Relaxed structures from a DFT study of the Si adatom on Si-terminated ThSi2-type LaSi2(101)

They can include metastable forms and reference structures, such as a clean host or a free molecule. Learned potentials proposed many of the starting structures, and made any amorphous part.

A slab (La25Si56), relaxed in r2SCAN with the first 30 atoms held:
81
Lattice="10.941 -7.189 0 10.941 7.189 0 0 0 25" pbc="T T F"
La 2.188 -0.597 6.5
La 6.565 -0.597 6.5
La 10.941 -0.597 6.5
La 15.317 -0.597 6.5
La 19.694 -0.597 6.5
Si 10.941 -5.637 7.187
Si 4.376 1.552 7.187
Si 8.753 1.552 7.187
Si 13.129 1.552 7.187
Si 17.506 1.552 7.187
Si 6.565 -3.413 7.898
Si 10.941 -3.413 7.898
Si 15.317 -3.413 7.898
Si 8.753 3.776 7.898
Si 13.129 3.776 7.898
Si 4.376 -2.376 8.229
Si 8.753 -2.376 8.229
Si 13.129 -2.376 8.229
Si 17.506 -2.376 8.229
Si 10.941 4.814 8.229
Si 4.376 -0.151 8.94
Si 8.753 -0.151 8.94
Si 13.129 -0.151 8.94
Si 17.506 -0.151 8.94
Si 10.941 7.038 8.94
La 8.753 -5.191 9.627
La 13.129 -5.191 9.627
La 6.565 1.998 9.627
La 10.941 1.998 9.627
La 15.317 1.998 9.627
La 15.315 -1.889 10.647
La 8.753 5.294 10.641
La 13.131 5.3 10.646
La 6.564 -1.89 10.65
La 10.942 -1.89 10.65
Si 10.933 -6.893 11.311
Si 4.349 0.303 11.309
Si 8.753 0.311 11.291
Si 13.156 0.304 11.309
Si 17.514 0.296 11.311
Si 4.338 2.526 12.041
Si 13.168 2.526 12.041
Si 10.926 -4.681 12.074
Si 8.753 2.526 12.057
Si 17.52 2.508 12.074
Si 8.753 -3.658 12.383
Si 13.095 -3.653 12.391
Si 6.546 3.538 12.366
Si 10.96 3.538 12.366
Si 15.352 3.536 12.391
Si 17.519 -1.451 13.017
Si 10.928 5.738 13.017
Si 4.377 -1.419 13.068
Si 8.753 -1.407 13.052
Si 13.129 -1.419 13.068
La 6.514 0.753 13.565
La 10.992 0.753 13.565
La 2.132 0.696 13.691
La 15.374 0.696 13.691
La 19.694 0.679 13.682
La 15.236 -3.17 14.825
La 13.21 4.019 14.825
La 6.653 -3.091 14.901
La 10.852 -3.091 14.901
La 8.753 3.89 14.938
Si 8.752 -0.735 15.319
Si 17.533 -1.102 15.365
Si 10.914 6.087 15.365
Si 4.483 -0.983 15.454
Si 13.022 -0.983 15.453
Si 10.841 -6.077 16.091
Si 17.606 1.113 16.091
Si 4.018 1.209 16.161
Si 13.489 1.209 16.16
Si 8.753 -4.917 16.403
Si 6.213 2.016 16.442
Si 11.294 2.015 16.443
Si 12.897 -4.899 16.461
Si 6.627 -0.305 16.508
Si 10.878 -0.306 16.507
Si 15.55 2.291 16.462

A slab (La25Si56), relaxed in r2SCAN with the first 30 atoms held:
81
Lattice="10.941 -7.189 0 10.941 7.189 0 0 0 25" pbc="T T F"
La 2.188 -0.597 6.5
La 6.565 -0.597 6.5
La 10.941 -0.597 6.5
La 15.317 -0.597 6.5
La 19.694 -0.597 6.5
Si 10.941 -5.637 7.187
Si 4.376 1.552 7.187
Si 8.753 1.552 7.187
Si 13.129 1.552 7.187
Si 17.506 1.552 7.187
Si 6.565 -3.413 7.898
Si 10.941 -3.413 7.898
Si 15.317 -3.413 7.898
Si 8.753 3.776 7.898
Si 13.129 3.776 7.898
Si 4.376 -2.376 8.229
Si 8.753 -2.376 8.229
Si 13.129 -2.376 8.229
Si 17.506 -2.376 8.229
Si 10.941 4.814 8.229
Si 4.376 -0.151 8.94
Si 8.753 -0.151 8.94
Si 13.129 -0.151 8.94
Si 17.506 -0.151 8.94
Si 10.941 7.038 8.94
La 8.753 -5.191 9.627
La 13.129 -5.191 9.627
La 6.565 1.998 9.627
La 10.941 1.998 9.627
La 15.317 1.998 9.627
La 6.561 -1.888 10.634
La 15.318 -1.881 10.647
La 13.132 5.301 10.634
La 10.942 -1.892 10.65
La 8.752 5.297 10.65
Si 10.948 -6.892 11.307
Si 4.376 0.305 11.312
Si 8.746 0.297 11.307
Si 13.114 0.301 11.306
Si 17.521 0.302 11.306
Si 10.955 -4.679 12.064
Si 4.377 2.523 12.072
Si 8.739 2.511 12.063
Si 13.115 2.516 12.052
Si 17.52 2.516 12.053
Si 15.317 3.541 12.35
Si 8.766 -3.675 12.389
Si 13.143 -3.648 12.397
Si 6.551 3.541 12.397
Si 10.928 3.514 12.389
Si 4.376 -1.445 13.019
Si 8.731 -1.446 13.01
Si 10.964 5.744 13.01
Si 13.127 -1.408 13.055
Si 17.507 -1.407 13.056
La 15.316 0.736 13.604
La 2.208 0.682 13.698
La 6.545 0.682 13.698
La 10.891 0.694 13.704
La 19.744 0.694 13.705
La 6.556 -3.209 14.881
La 11.002 -3.126 14.859
La 15.318 -3.072 14.931
La 13.137 3.981 14.88
La 8.693 4.062 14.859
Si 8.739 -1.038 15.347
Si 10.954 6.151 15.347
Si 4.376 -1.05 15.36
Si 13.178 -0.928 15.475
Si 17.458 -0.928 15.476
Si 11.088 -6.04 16.108
Si 8.608 1.149 16.107
Si 4.377 1.158 16.078
Si 12.813 1.262 16.192
Si 17.822 1.262 16.194
Si 8.988 -4.912 16.401
Si 13.196 -4.9 16.386
Si 15.313 2.01 16.405
Si 6.5 2.287 16.386
Si 10.707 2.276 16.402
Si 15.317 -0.347 16.552

A slab (La25Si56), relaxed in r2SCAN with the first 30 atoms held:
81
Lattice="10.941 -7.189 0 10.941 7.189 0 0 0 25" pbc="T T F"
La 2.188 -0.597 6.5
La 6.565 -0.597 6.5
La 10.941 -0.597 6.5
La 15.317 -0.597 6.5
La 19.694 -0.597 6.5
Si 10.941 -5.637 7.187
Si 4.376 1.552 7.187
Si 8.753 1.552 7.187
Si 13.129 1.552 7.187
Si 17.506 1.552 7.187
Si 6.565 -3.413 7.898
Si 10.941 -3.413 7.898
Si 15.317 -3.413 7.898
Si 8.753 3.776 7.898
Si 13.129 3.776 7.898
Si 4.376 -2.376 8.229
Si 8.753 -2.376 8.229
Si 13.129 -2.376 8.229
Si 17.506 -2.376 8.229
Si 10.941 4.814 8.229
Si 4.376 -0.151 8.94
Si 8.753 -0.151 8.94
Si 13.129 -0.151 8.94
Si 17.506 -0.151 8.94
Si 10.941 7.038 8.94
La 8.753 -5.191 9.627
La 13.129 -5.191 9.627
La 6.565 1.998 9.627
La 10.941 1.998 9.627
La 15.317 1.998 9.627
La 10.947 -1.892 10.645
La 15.307 -1.89 10.649
La 8.749 5.299 10.632
La 13.131 5.304 10.64
La 6.575 -1.882 10.655
Si 10.93 -6.889 11.317
Si 4.36 0.31 11.303
Si 8.768 0.306 11.308
Si 13.131 0.299 11.309
Si 17.507 0.308 11.302
Si 8.747 2.527 12.03
Si 13.154 2.529 12.022
Si 10.925 -4.674 12.073
Si 4.337 2.524 12.061
Si 17.521 2.518 12.07
Si 8.75 -3.639 12.412
Si 13.093 -3.65 12.403
Si 6.532 3.536 12.361
Si 10.946 3.53 12.387
Si 15.349 3.532 12.381
Si 4.389 -1.422 13.032
Si 17.495 -1.443 12.998
Si 10.922 5.741 13.009
Si 8.791 -1.396 13.075
Si 13.112 -1.41 13.063
La 6.538 0.738 13.601
La 2.134 0.682 13.685
La 15.347 0.691 13.674
La 19.682 0.678 13.684
La 11.002 0.791 13.676
La 8.62 3.964 14.837
La 13.252 4.037 14.808
La 15.22 -3.164 14.874
La 6.591 -3.08 14.917
La 10.89 -3.103 14.912
Si 17.457 -1.055 15.34
Si 4.394 -0.98 15.432
Si 10.899 6.067 15.367
Si 8.68 -0.899 15.502
Si 13.02 -0.922 15.479
Si 10.845 -6.092 16.081
Si 17.618 1.139 16.095
Si 4.055 1.214 16.145
Si 13.412 1.298 16.098
Si 9.272 1.265 16.18
Si 8.77 -4.924 16.402
Si 12.917 -4.923 16.428
Si 6.339 1.999 16.428
Si 15.525 2.245 16.359
Si 10.82 -0.445 16.636
Si 6.497 -0.349 16.567

A slab (La25Si56), relaxed in r2SCAN with the first 30 atoms held:
81
Lattice="10.941 -7.189 0 10.941 7.189 0 0 0 25" pbc="T T F"
La 2.188 -0.597 6.5
La 6.565 -0.597 6.5
La 10.941 -0.597 6.5
La 15.317 -0.597 6.5
La 19.694 -0.597 6.5
Si 10.941 -5.637 7.187
Si 4.376 1.552 7.187
Si 8.753 1.552 7.187
Si 13.129 1.552 7.187
Si 17.506 1.552 7.187
Si 6.565 -3.413 7.898
Si 10.941 -3.413 7.898
Si 15.317 -3.413 7.898
Si 8.753 3.776 7.898
Si 13.129 3.776 7.898
Si 4.376 -2.376 8.229
Si 8.753 -2.376 8.229
Si 13.129 -2.376 8.229
Si 17.506 -2.376 8.229
Si 10.941 4.814 8.229
Si 4.376 -0.151 8.94
Si 8.753 -0.151 8.94
Si 13.129 -0.151 8.94
Si 17.506 -0.151 8.94
Si 10.941 7.038 8.94
La 8.753 -5.191 9.627
La 13.129 -5.191 9.627
La 6.565 1.998 9.627
La 10.941 1.998 9.627
La 15.317 1.998 9.627
La 6.565 -1.881 10.647
La 10.94 -1.892 10.65
La 15.32 -1.888 10.634
La 8.75 5.301 10.634
La 13.13 5.297 10.65
Si 10.934 -6.892 11.307
Si 4.362 0.302 11.306
Si 8.768 0.301 11.306
Si 13.136 0.297 11.307
Si 17.505 0.305 11.312
Si 10.927 -4.679 12.063
Si 4.362 2.516 12.053
Si 8.767 2.516 12.052
Si 13.144 2.51 12.063
Si 17.505 2.523 12.071
Si 6.565 3.541 12.35
Si 13.116 -3.675 12.389
Si 8.739 -3.648 12.397
Si 10.954 3.514 12.389
Si 15.331 3.541 12.397
Si 13.152 -1.446 13.01
Si 17.506 -1.445 13.019
Si 10.919 5.743 13.01
Si 4.374 -1.407 13.056
Si 8.755 -1.408 13.056
La 6.566 0.736 13.605
La 2.138 0.694 13.705
La 10.991 0.694 13.704
La 15.336 0.682 13.698
La 19.674 0.682 13.698
La 15.326 -3.209 14.883
La 6.564 -3.072 14.932
La 10.881 -3.127 14.858
La 8.745 3.981 14.879
La 13.189 4.062 14.859
Si 13.143 -1.039 15.347
Si 10.927 6.15 15.347
Si 17.506 -1.05 15.36
Si 4.424 -0.927 15.477
Si 8.706 -0.929 15.474
Si 10.793 -6.041 16.109
Si 13.275 1.148 16.108
Si 17.505 1.157 16.079
Si 4.057 1.262 16.194
Si 9.069 1.26 16.192
Si 8.686 -4.901 16.387
Si 12.892 -4.914 16.405
Si 6.572 2.01 16.405
Si 11.175 2.276 16.405
Si 15.382 2.287 16.388
Si 6.567 -0.348 16.553

A slab (La25Si56), relaxed in r2SCAN with the first 30 atoms held:
81
Lattice="10.941 -7.189 0 10.941 7.189 0 0 0 25" pbc="T T F"
La 2.188 -0.597 6.5
La 6.565 -0.597 6.5
La 10.941 -0.597 6.5
La 15.317 -0.597 6.5
La 19.694 -0.597 6.5
Si 10.941 -5.637 7.187
Si 4.376 1.552 7.187
Si 8.753 1.552 7.187
Si 13.129 1.552 7.187
Si 17.506 1.552 7.187
Si 6.565 -3.413 7.898
Si 10.941 -3.413 7.898
Si 15.317 -3.413 7.898
Si 8.753 3.776 7.898
Si 13.129 3.776 7.898
Si 4.376 -2.376 8.229
Si 8.753 -2.376 8.229
Si 13.129 -2.376 8.229
Si 17.506 -2.376 8.229
Si 10.941 4.814 8.229
Si 4.376 -0.151 8.94
Si 8.753 -0.151 8.94
Si 13.129 -0.151 8.94
Si 17.506 -0.151 8.94
Si 10.941 7.038 8.94
La 8.753 -5.191 9.627
La 13.129 -5.191 9.627
La 6.565 1.998 9.627
La 10.941 1.998 9.627
La 15.317 1.998 9.627
La 6.565 -1.888 10.64
La 10.933 -1.886 10.636
La 15.32 -1.884 10.637
La 8.75 5.305 10.637
La 13.137 5.303 10.636
Si 10.939 -6.888 11.307
Si 4.378 0.303 11.316
Si 8.751 0.304 11.316
Si 13.132 0.301 11.307
Si 17.506 0.279 11.341
Si 10.919 -4.677 12.06
Si 4.367 2.521 12.054
Si 8.762 2.522 12.054
Si 13.151 2.512 12.06
Si 17.506 2.506 12.056
Si 8.739 -3.652 12.382
Si 13.106 -3.663 12.358
Si 6.564 3.535 12.366
Si 10.963 3.525 12.359
Si 15.332 3.537 12.382
Si 4.393 -1.42 13.034
Si 8.737 -1.421 13.034
Si 13.115 -1.435 13.007
Si 10.955 5.754 13.008
Si 17.506 -1.455 13.11
La 2.188 0.7 13.7
La 6.565 0.726 13.726
La 10.942 0.7 13.7
La 15.317 0.686 13.706
La 19.695 0.686 13.706
La 15.241 -3.155 14.816
La 8.828 4.034 14.82
La 6.565 -3.158 14.868
La 10.92 -3.131 14.852
La 13.151 4.059 14.852
Si 13.112 -1.001 15.343
Si 10.958 6.187 15.344
Si 4.391 -0.977 15.385
Si 8.739 -0.977 15.386
Si 17.509 -1.08 15.51
Si 10.922 -6.006 16.112
Si 13.149 1.183 16.112
Si 17.506 1.162 16.145
Si 4.31 1.202 16.157
Si 8.821 1.201 16.156
Si 8.744 -4.921 16.374
Si 13.082 -4.891 16.363
Si 6.564 2.294 16.393
Si 10.989 2.297 16.363
Si 15.326 2.267 16.374
Si 17.497 -2.721 17.155

A slab (La25Si56), relaxed in r2SCAN with the first 30 atoms held:
81
Lattice="10.941 -7.189 0 10.941 7.189 0 0 0 25" pbc="T T F"
La 2.188 -0.597 6.5
La 6.565 -0.597 6.5
La 10.941 -0.597 6.5
La 15.317 -0.597 6.5
La 19.694 -0.597 6.5
Si 10.941 -5.637 7.187
Si 4.376 1.552 7.187
Si 8.753 1.552 7.187
Si 13.129 1.552 7.187
Si 17.506 1.552 7.187
Si 6.565 -3.413 7.898
Si 10.941 -3.413 7.898
Si 15.317 -3.413 7.898
Si 8.753 3.776 7.898
Si 13.129 3.776 7.898
Si 4.376 -2.376 8.229
Si 8.753 -2.376 8.229
Si 13.129 -2.376 8.229
Si 17.506 -2.376 8.229
Si 10.941 4.814 8.229
Si 4.376 -0.151 8.94
Si 8.753 -0.151 8.94
Si 13.129 -0.151 8.94
Si 17.506 -0.151 8.94
Si 10.941 7.038 8.94
La 8.753 -5.191 9.627
La 13.129 -5.191 9.627
La 6.565 1.998 9.627
La 10.941 1.998 9.627
La 15.317 1.998 9.627
La 6.563 -1.908 10.637
La 10.927 -1.893 10.627
La 15.321 -1.876 10.648
La 8.752 5.317 10.649
La 13.142 5.298 10.627
Si 10.959 -6.885 11.305
Si 4.392 0.306 11.316
Si 8.729 0.313 11.297
Si 13.123 0.306 11.303
Si 17.509 0.301 11.353
Si 10.971 -4.672 12.041
Si 8.724 2.546 12.044
Si 13.108 2.524 12.022
Si 4.399 2.537 12.059
Si 17.516 2.503 12.088
Si 8.775 -3.673 12.374
Si 13.147 -3.656 12.371
Si 10.93 3.532 12.366
Si 15.323 3.506 12.416
Si 6.566 3.604 12.399
Si 4.417 -1.447 13.013
Si 8.714 -1.447 12.998
Si 13.096 -1.414 13.01
Si 10.983 5.771 12.998
Si 17.492 -1.348 13.146
La 10.856 0.693 13.629
La 2.269 0.696 13.669
La 6.571 0.723 13.663
La 15.186 0.747 13.747
La 19.784 0.74 13.747
La 11.003 -3.146 14.781
La 15.276 -3.094 14.819
La 13.066 4.021 14.795
La 8.782 4.106 14.85
La 6.683 -3.287 14.869
Si 8.727 -1.045 15.343
Si 13.029 -0.975 15.342
Si 11.001 6.176 15.334
Si 4.473 -1.098 15.371
Si 17.526 -0.895 15.621
Si 12.797 1.245 15.962
Si 4.459 1.113 16.111
Si 8.681 1.147 16.106
Si 11.393 -6.102 16.214
Si 10.759 2.255 16.342
Si 16.482 1.164 16.388
Si 6.553 2.306 16.366
Si 13.372 -4.911 16.47
Si 18.681 0.992 16.614
Si 9.504 -4.861 16.8
Si 17.427 -2.719 17.148

A slab (La25Si56), relaxed in r2SCAN with the first 30 atoms held:
81
Lattice="10.941 -7.189 0 10.941 7.189 0 0 0 25" pbc="T T F"
La 2.188 -0.597 6.5
La 6.565 -0.597 6.5
La 10.941 -0.597 6.5
La 15.317 -0.597 6.5
La 19.694 -0.597 6.5
Si 10.941 -5.637 7.187
Si 4.376 1.552 7.187
Si 8.753 1.552 7.187
Si 13.129 1.552 7.187
Si 17.506 1.552 7.187
Si 6.565 -3.413 7.898
Si 10.941 -3.413 7.898
Si 15.317 -3.413 7.898
Si 8.753 3.776 7.898
Si 13.129 3.776 7.898
Si 4.376 -2.376 8.229
Si 8.753 -2.376 8.229
Si 13.129 -2.376 8.229
Si 17.506 -2.376 8.229
Si 10.941 4.814 8.229
Si 4.376 -0.151 8.94
Si 8.753 -0.151 8.94
Si 13.129 -0.151 8.94
Si 17.506 -0.151 8.94
Si 10.941 7.038 8.94
La 8.753 -5.191 9.627
La 13.129 -5.191 9.627
La 6.565 1.998 9.627
La 10.941 1.998 9.627
La 15.317 1.998 9.627
La 6.558 -1.879 10.65
La 10.941 -1.894 10.633
La 15.317 -1.906 10.638
La 8.753 5.295 10.633
La 13.136 5.31 10.65
Si 10.928 -6.885 11.301
Si 4.377 0.321 11.32
Si 8.766 0.304 11.301
Si 13.139 0.3 11.304
Si 17.496 0.3 11.304
Si 10.902 -4.671 12.041
Si 8.791 2.518 12.041
Si 4.377 2.508 12.11
Si 13.166 2.528 12.06
Si 17.469 2.527 12.06
Si 8.712 -3.658 12.378
Si 13.114 -3.683 12.376
Si 6.58 3.506 12.376
Si 10.982 3.531 12.378
Si 15.318 3.59 12.412
Si 13.151 -1.462 12.995
Si 17.484 -1.462 12.995
Si 8.767 -1.416 12.996
Si 10.927 5.772 12.996
Si 4.377 -1.325 13.087
La 2.095 0.749 13.738
La 6.659 0.75 13.738
La 11.006 0.689 13.669
La 15.318 0.678 13.662
La 19.63 0.689 13.669
La 6.515 -3.109 14.848
La 10.859 -3.148 14.778
La 8.836 4.041 14.778
La 13.18 4.08 14.848
La 15.317 -3.298 14.929
Si 13.166 -1.103 15.331
Si 17.47 -1.103 15.331
Si 8.752 -1.016 15.337
Si 10.942 6.173 15.337
Si 4.378 -0.819 15.516
Si 13.237 1.107 16.063
Si 17.398 1.106 16.063
Si 10.538 -6.09 16.192
Si 9.156 1.098 16.191
Si 8.516 -4.914 16.419
Si 11.178 2.275 16.419
Si 15.318 2.268 16.381
Si 3.269 1.051 16.566
Si 5.485 1.051 16.566
Si 12.416 -4.824 16.821
Si 7.279 2.363 16.823

A slab (La25Si56), relaxed in r2SCAN with the first 30 atoms held:
81
Lattice="10.941 -7.189 0 10.941 7.189 0 0 0 25" pbc="T T F"
La 2.188 -0.597 6.5
La 6.565 -0.597 6.5
La 10.941 -0.597 6.5
La 15.317 -0.597 6.5
La 19.694 -0.597 6.5
Si 10.941 -5.637 7.187
Si 4.376 1.552 7.187
Si 8.753 1.552 7.187
Si 13.129 1.552 7.187
Si 17.506 1.552 7.187
Si 6.565 -3.413 7.898
Si 10.941 -3.413 7.898
Si 15.317 -3.413 7.898
Si 8.753 3.776 7.898
Si 13.129 3.776 7.898
Si 4.376 -2.376 8.229
Si 8.753 -2.376 8.229
Si 13.129 -2.376 8.229
Si 17.506 -2.376 8.229
Si 10.941 4.814 8.229
Si 4.376 -0.151 8.94
Si 8.753 -0.151 8.94
Si 13.129 -0.151 8.94
Si 17.506 -0.151 8.94
Si 10.941 7.038 8.94
La 8.753 -5.191 9.627
La 13.129 -5.191 9.627
La 6.565 1.998 9.627
La 10.941 1.998 9.627
La 15.317 1.998 9.627
La 6.554 -1.908 10.649
La 10.94 -1.881 10.636
La 15.313 -1.873 10.645
La 8.754 5.313 10.63
La 13.135 5.306 10.65
Si 10.958 -6.891 11.318
Si 4.377 0.299 11.325
Si 8.726 0.293 11.286
Si 13.153 0.334 11.323
Si 17.497 0.325 11.329
Si 10.958 -4.668 12.045
Si 8.745 2.524 11.978
Si 4.362 2.521 12.053
Si 17.5 2.521 12.121
Si 13.117 2.551 12.068
Si 6.56 3.53 12.327
Si 10.93 3.561 12.342
Si 8.768 -3.65 12.358
Si 13.134 -3.626 12.358
Si 15.313 3.532 12.477
Si 8.725 -1.43 12.997
Si 13.132 -1.376 13.013
Si 17.492 -1.428 13
Si 4.394 -1.415 13.052
Si 10.92 5.787 13.103
La 10.877 0.712 13.626
La 2.228 0.72 13.677
La 6.558 0.733 13.672
La 19.729 0.731 13.668
La 15.27 0.786 13.84
La 8.735 4.014 14.66
La 11.005 -3.091 14.775
La 15.254 -3.072 14.794
La 12.956 4.122 14.839
La 6.74 -3.197 14.926
Si 8.752 -0.993 15.338
Si 13.068 -0.915 15.348
Si 17.39 -0.902 15.313
Si 4.424 -1.034 15.43
Si 10.704 6.173 15.646
Si 12.854 1.313 15.943
Si 8.72 1.176 16.137
Si 11.149 -5.991 16.208
Si 4.403 1.188 16.154
Si 9.088 -4.823 16.325
Si 10.784 2.305 16.319
Si 13.243 -4.848 16.402
Si 6.595 2.337 16.416
Si 18.094 1.084 16.587
Si 19.365 -0.94 16.84
Si 17.524 -2.576 17.084

A slab (La25Si56), relaxed in r2SCAN with the first 30 atoms held:
81
Lattice="10.941 -7.189 0 10.941 7.189 0 0 0 25" pbc="T T F"
La 2.188 -0.597 6.5
La 6.565 -0.597 6.5
La 10.941 -0.597 6.5
La 15.317 -0.597 6.5
La 19.694 -0.597 6.5
Si 10.941 -5.637 7.187
Si 4.376 1.552 7.187
Si 8.753 1.552 7.187
Si 13.129 1.552 7.187
Si 17.506 1.552 7.187
Si 6.565 -3.413 7.898
Si 10.941 -3.413 7.898
Si 15.317 -3.413 7.898
Si 8.753 3.776 7.898
Si 13.129 3.776 7.898
Si 4.376 -2.376 8.229
Si 8.753 -2.376 8.229
Si 13.129 -2.376 8.229
Si 17.506 -2.376 8.229
Si 10.941 4.814 8.229
Si 4.376 -0.151 8.94
Si 8.753 -0.151 8.94
Si 13.129 -0.151 8.94
Si 17.506 -0.151 8.94
Si 10.941 7.038 8.94
La 8.753 -5.191 9.627
La 13.129 -5.191 9.627
La 6.565 1.998 9.627
La 10.941 1.998 9.627
La 15.317 1.998 9.627
La 6.571 -1.879 10.65
La 10.934 -1.879 10.65
La 15.317 -1.894 10.634
La 8.753 5.283 10.638
La 13.129 5.295 10.633
Si 10.932 -6.889 11.304
Si 4.363 0.304 11.301
Si 8.753 0.321 11.321
Si 13.142 0.304 11.301
Si 17.515 0.3 11.304
Si 4.337 2.518 12.041
Si 13.168 2.518 12.041
Si 10.904 -4.661 12.06
Si 8.752 2.508 12.11
Si 17.542 2.528 12.06
Si 13.088 -3.658 12.378
Si 8.752 -3.599 12.412
Si 6.549 3.505 12.375
Si 10.956 3.505 12.376
Si 15.358 3.531 12.378
Si 17.527 -1.462 12.995
Si 4.363 -1.416 12.996
Si 13.142 -1.416 12.997
Si 10.919 5.727 12.995
Si 8.752 -1.325 13.088
La 2.123 0.689 13.669
La 6.471 0.749 13.738
La 11.034 0.75 13.738
La 15.382 0.688 13.669
La 19.694 0.678 13.662
La 6.615 -3.109 14.849
La 10.89 -3.109 14.848
La 15.235 -3.149 14.778
La 13.212 4.041 14.778
La 8.753 3.893 14.927
Si 17.541 -1.103 15.331
Si 4.377 -1.017 15.337
Si 13.128 -1.017 15.338
Si 10.905 6.085 15.331
Si 8.752 -0.817 15.517
Si 10.833 -6.083 16.062
Si 17.614 1.106 16.063
Si 3.971 1.097 16.192
Si 13.533 1.097 16.192
Si 8.753 -4.919 16.38
Si 12.891 -4.914 16.419
Si 15.555 2.274 16.418
Si 7.646 1.056 16.564
Si 9.861 1.053 16.566
Si 5.847 2.362 16.827
Si 11.658 2.362 16.826

A slab (La25Si56), relaxed in r2SCAN with the first 30 atoms held:
81
Lattice="10.941 -7.189 0 10.941 7.189 0 0 0 25" pbc="T T F"
La 2.188 -0.597 6.5
La 6.565 -0.597 6.5
La 10.941 -0.597 6.5
La 15.317 -0.597 6.5
La 19.694 -0.597 6.5
Si 10.941 -5.637 7.187
Si 4.376 1.552 7.187
Si 8.753 1.552 7.187
Si 13.129 1.552 7.187
Si 17.506 1.552 7.187
Si 6.565 -3.413 7.898
Si 10.941 -3.413 7.898
Si 15.317 -3.413 7.898
Si 8.753 3.776 7.898
Si 13.129 3.776 7.898
Si 4.376 -2.376 8.229
Si 8.753 -2.376 8.229
Si 13.129 -2.376 8.229
Si 17.506 -2.376 8.229
Si 10.941 4.814 8.229
Si 4.376 -0.151 8.94
Si 8.753 -0.151 8.94
Si 13.129 -0.151 8.94
Si 17.506 -0.151 8.94
Si 10.941 7.038 8.94
La 8.753 -5.191 9.627
La 13.129 -5.191 9.627
La 6.565 1.998 9.627
La 10.941 1.998 9.627
La 15.317 1.998 9.627
La 6.571 -1.88 10.647
La 10.945 -1.888 10.648
La 15.308 -1.884 10.634
La 8.758 5.294 10.634
La 13.128 5.294 10.646
Si 10.938 -6.892 11.319
Si 4.345 0.308 11.308
Si 8.775 0.318 11.311
Si 13.104 0.308 11.325
Si 17.516 0.306 11.294
Si 4.335 2.528 12.048
Si 17.515 2.529 12.048
Si 10.93 -4.674 12.072
Si 8.761 2.527 12.056
Si 13.153 2.526 12.052
Si 6.543 3.54 12.323
Si 8.744 -3.673 12.388
Si 13.097 -3.638 12.392
Si 10.955 3.507 12.438
Si 15.339 3.547 12.375
Si 8.802 -1.428 12.993
Si 13.117 -1.4 13.037
Si 17.501 -1.446 12.984
Si 10.929 5.741 13.016
Si 4.383 -1.411 13.068
La 15.366 0.688 13.644
La 6.541 0.753 13.572
La 2.132 0.704 13.7
La 19.681 0.677 13.672
La 10.977 0.788 13.848
La 15.259 -3.175 14.837
La 8.61 3.994 14.842
La 13.266 4.055 14.818
La 6.571 -3.091 14.853
La 10.893 -3.099 14.866
Si 17.467 -1.047 15.321
Si 8.668 -0.833 15.26
Si 13.165 -0.968 15.37
Si 10.911 6.09 15.373
Si 4.362 -0.934 15.5
Si 13.415 1.262 15.979
Si 10.805 -6.065 16.081
Si 17.58 1.15 16.07
Si 4.003 1.236 16.303
Si 8.738 1.282 16.253
Si 6.348 2.158 16.323
Si 15.486 2.253 16.337
Si 8.73 -4.902 16.36
Si 12.867 -4.889 16.414
Si 6.536 -0.198 16.528
Si 8.569 -0.767 17.656
